Relaxed structures: P-3m1 CaMg2As2(10-11) on P63/mmc Na3P(0001)

3 cells of CaMg2As2(10-11) on 5 of Na3P(0001), with [2-1-1-3] along [1-100]; the film is strained by +3.7% and −4.0% in the plane and +0.4% along its normal. The learned potential PET-MAD placed the film on the substrate, for up to three pairs of terminations. DFT then relaxed up to 6 Å on each side of the interface, with the rest of the substrate held and the rest of the film rigid, and the same atoms of each slab alone.

The interface (36 As, 18 Ca, 36 Mg, 90 Na and 30 P atoms), relaxed in r2SCAN+rVV10:
210
Lattice="0 8.4854 0 -12.2477 -4.2427 0 0 0 57.6" pbc="T T F"
Na -9.797 -2.825 6.524
Na -7.347 1.418 6.524
Na -2.448 1.418 6.524
Na -4.898 5.66 6.524
Na 0.001 5.66 6.524
P -7.35 -1.414 7.942
P -9.8 2.829 7.942
P -4.901 2.829 7.942
P -0.002 2.829 7.942
P -2.451 7.072 7.942
Na -9.797 0 8.008
Na -4.899 0 8.008
Na 0.001 0 8.008
Na -7.348 4.243 8.008
Na -2.449 4.243 8.008
Na -9.805 -2.831 9.455
Na -7.356 1.411 9.455
Na -2.457 1.411 9.455
Na -4.906 5.654 9.455
Na -0.007 5.654 9.455
Na -7.36 -1.415 10.845
Na -9.81 2.828 10.845
Na -4.911 2.828 10.845
Na -0.012 2.828 10.845
Na -2.461 7.071 10.845
P -9.798 -2.829 12.319
Na -9.798 0 12.319
Na -4.899 0 12.319
Na 0 0 12.319
P -7.349 1.414 12.319
P -2.45 1.414 12.319
Na -7.349 4.243 12.319
Na -2.45 4.243 12.319
P -4.899 5.657 12.319
P 0 5.657 12.319
Na -7.349 -1.414 13.79
Na -9.798 2.829 13.79
Na -4.899 2.829 13.79
Na 0 2.829 13.79
Na -2.45 7.071 13.79
Na -9.798 -2.829 15.215
Na -7.349 1.414 15.215
Na -2.45 1.414 15.215
Na -4.899 5.657 15.215
Na 0 5.657 15.215
P -7.349 -1.414 16.686
Na -9.798 0 16.686
Na -4.899 0 16.686
Na 0 0 16.686
P -9.798 2.829 16.686
P -4.899 2.829 16.686
P 0 2.829 16.686
Na -7.349 4.243 16.686
Na -2.45 4.243 16.686
P -2.45 7.071 16.686
Na -9.798 -2.829 18.157
Na -7.349 1.414 18.157
Na -2.45 1.414 18.157
Na -4.899 5.657 18.157
Na 0 5.657 18.157
Na -7.349 -1.414 19.582
Na -9.798 2.829 19.582
Na -4.899 2.829 19.582
Na 0 2.829 19.582
Na -2.45 7.071 19.582
P -9.798 -2.829 21.053
Na -9.798 0 21.053
Na -4.899 0 21.053
Na 0 0 21.053
P -7.349 1.414 21.053
P -2.45 1.414 21.053
Na -7.349 4.243 21.053
Na -2.45 4.243 21.053
P -4.899 5.657 21.053
P 0 5.657 21.053
Na -7.349 -1.414 22.524
Na -9.798 2.829 22.524
Na -4.899 2.829 22.524
Na 0 2.829 22.524
Na -2.45 7.071 22.524
Na -9.798 -2.829 23.949
Na -7.349 1.414 23.949
Na -2.45 1.414 23.949
Na -4.899 5.657 23.949
Na 0 5.657 23.949
P -7.349 -1.414 25.421
Na -9.798 0 25.421
Na -4.899 0 25.421
Na 0 0 25.421
P -9.798 2.829 25.421
P -4.899 2.829 25.421
P 0 2.829 25.421
Na -7.349 4.243 25.421
Na -2.45 4.243 25.421
P -2.45 7.071 25.421
Na -12.233 1.315 26.8
Na -2.416 1.448 26.814
Na -9.743 -2.73 26.872
Na -7.497 1.399 26.878
Na -4.842 5.62 26.961
Na -5.052 2.553 28.167
Na -7.152 -1.478 28.381
Na -10.154 3.118 28.356
Na -2.145 7.313 28.359
Na -12.224 -1.612 28.586
Na -2.467 4.209 29.114
Na -9.757 0.06 29.197
P -0.007 5.738 29.569
P -9.789 -2.695 29.75
P -7.163 1.219 29.672
P -2.476 1.422 29.678
Na -7.519 4.14 29.936
P -4.969 5.367 29.918
Na -4.71 -0.339 30.35
Na -0.019 0.026 30.529
Na -4.932 2.549 30.799
Na -7.508 -1.083 31.331
Na -9.151 2.06 31.371
Na -2.365 5.982 31.42
Na -11.725 -0.021 31.74
Mg -2.068 2.291 31.967
Mg -9.941 -2.615 32.285
Mg -5.605 4.958 32.432
As -8.152 4.168 33.307
As -0.078 1.326 33.383
As -4.134 2.822 33.462
As -9.358 -0.029 33.687
Ca -6.71 1.422 33.78
As -5.209 -1.336 33.858
Ca -2.617 -0.114 34.022
Ca -10.867 2.875 33.969
As -1.102 5.758 34.012
Mg -7.673 -1.954 34.58
Mg -11.812 -0.558 34.662
Mg -3.495 5.095 34.679
Mg -0.121 0.969 36.037
Mg -4.207 2.392 36.036
Mg -8.245 3.812 35.963
As -2.549 0.436 36.819
As -6.64 1.831 36.758
As -10.681 3.265 36.794
Ca -5.131 -1.003 36.984
Ca -9.192 0.398 36.957
Ca -1.024 6.065 37.021
As -7.683 -2.371 37.248
As -11.75 -0.973 37.291
As -3.594 4.696 37.319
Mg -10.091 -2.92 38.047
Mg -1.926 2.737 38.047
Mg -6.008 4.152 38.047
Mg -2.615 -0.022 39.356
Mg -6.698 1.392 39.356
Mg -10.78 2.807 39.356
As -5.035 -0.562 40.091
As -9.118 0.852 40.091
As -0.953 6.509 40.091
Ca -7.596 -1.966 40.368
Ca -11.678 -0.552 40.368
Ca -3.513 5.105 40.368
As -10.157 -3.371 40.646
As -1.992 2.285 40.646
As -6.074 3.7 40.646
Mg -0.33 0.33 41.381
Mg -4.413 1.744 41.381
Mg -8.496 3.159 41.381
Mg -5.103 -1.015 42.69
Mg -9.185 0.399 42.69
Mg -1.02 6.056 42.69
As -7.523 -1.555 43.425
As -11.605 -0.141 43.425
As -3.44 5.516 43.425
Ca -10.083 -2.959 43.702
Ca -1.918 2.698 43.702
Ca -6 4.112 43.702
As -0.396 -0.122 43.98
As -4.479 1.292 43.98
As -8.562 2.707 43.98
Mg -2.818 -0.663 44.714
Mg -6.901 0.751 44.714
Mg -10.983 2.165 44.714
Mg -7.59 -2.008 46.023
Mg -11.673 -0.594 46.023
Mg -3.508 5.063 46.023
As -10.015 -2.556 46.713
As -1.85 3.101 46.713
As -5.933 4.515 46.713
Ca -0.324 0.294 47.028
Ca -4.407 1.708 47.028
Ca -8.489 3.123 47.028
As -6.965 0.289 47.321
As -11.047 1.704 47.321
As -2.882 7.361 47.321
Mg -5.31 -1.694 48.06
Mg -9.393 -0.28 48.06
Mg -1.228 5.377 48.06
Mg -10.078 -3.081 49.288
Mg -1.913 2.575 49.288
Mg -5.995 3.99 49.288
As -0.237 0.672 50.11
As -4.32 2.086 50.11
As -8.402 3.5 50.11
Ca -2.791 -0.658 50.294
Ca -6.873 0.756 50.294
Ca -10.956 2.17 50.294
As -9.393 -0.71 50.678
As -1.228 4.947 50.678
As -5.311 6.361 50.678
Mg -7.748 -2.681 51.122
Mg -11.83 -1.267 51.122
Mg -3.665 4.39 51.122

The strained slab of P-3m1 CaMg2As2(10-11) alone (36 As, 18 Ca and 36 Mg atoms), relaxed in r2SCAN+rVV10:
90
Lattice="0 8.4854 0 -12.2477 -4.2427 0 0 0 32" pbc="T T F"
Mg -9.937 -2.25 6.915
Mg -1.772 3.407 6.915
Mg -5.854 4.821 6.915
As -0.125 1.433 7.344
As -4.208 2.847 7.344
As -8.291 4.261 7.344
Ca -2.637 -0.034 7.762
Ca -6.719 1.381 7.763
Ca -10.802 2.794 7.762
As -5.196 -1.355 7.9
As -9.279 0.059 7.9
As -1.114 5.716 7.9
Mg -7.611 -1.856 8.722
Mg -11.693 -0.442 8.722
Mg -3.528 5.215 8.722
Mg -0.12 1.003 9.97
Mg -4.203 2.417 9.97
Mg -8.285 3.831 9.97
As -2.549 0.439 10.718
As -6.631 1.853 10.718
As -10.713 3.267 10.718
Ca -5.108 -0.981 10.998
Ca -9.191 0.435 10.998
Ca -1.026 6.092 10.998
As -7.666 -2.374 11.303
As -11.748 -0.959 11.303
As -3.583 4.698 11.303
Mg -10.09 -2.921 12.012
Mg -1.925 2.736 12.012
Mg -6.007 4.15 12.012
Mg -2.615 -0.023 13.32
Mg -6.697 1.391 13.32
Mg -10.78 2.805 13.32
As -5.034 -0.564 14.056
As -9.117 0.851 14.056
As -0.952 6.508 14.056
Ca -7.595 -1.967 14.333
Ca -11.677 -0.553 14.333
Ca -3.512 5.104 14.333
As -10.156 -3.373 14.611
As -1.991 2.284 14.611
As -6.073 3.699 14.611
Mg -0.33 0.329 15.345
Mg -4.412 1.743 15.345
Mg -8.495 3.157 15.345
Mg -5.102 -1.016 16.654
Mg -9.184 0.398 16.654
Mg -1.019 6.055 16.654
As -7.522 -1.556 17.389
As -11.604 -0.142 17.389
As -3.439 5.515 17.389
Ca -10.082 -2.96 17.666
Ca -1.917 2.696 17.666
Ca -6 4.111 17.666
As -0.396 -0.123 17.944
As -4.478 1.291 17.944
As -8.561 2.706 17.944
Mg -2.817 -0.664 18.678
Mg -6.9 0.75 18.678
Mg -10.982 2.164 18.678
Mg -7.589 -2.009 19.987
Mg -11.672 -0.595 19.987
Mg -3.507 5.062 19.987
As -10.014 -2.557 20.677
As -1.849 3.1 20.677
As -5.932 4.514 20.677
Ca -0.323 0.293 20.992
Ca -4.406 1.707 20.992
Ca -8.489 3.122 20.992
As -6.964 0.288 21.285
As -11.046 1.703 21.285
As -2.881 7.36 21.285
Mg -5.309 -1.695 22.024
Mg -9.392 -0.281 22.024
Mg -1.227 5.376 22.024
Mg -10.077 -3.083 23.252
Mg -1.912 2.574 23.252
Mg -5.994 3.989 23.252
As -0.236 0.671 24.074
As -4.319 2.085 24.074
As -8.402 3.499 24.074
Ca -2.79 -0.659 24.259
Ca -6.872 0.755 24.259
Ca -10.955 2.169 24.259
As -9.392 -0.711 24.642
As -1.227 4.946 24.642
As -5.31 6.36 24.642
Mg -7.747 -2.682 25.086
Mg -11.829 -1.268 25.086
Mg -3.664 4.389 25.086
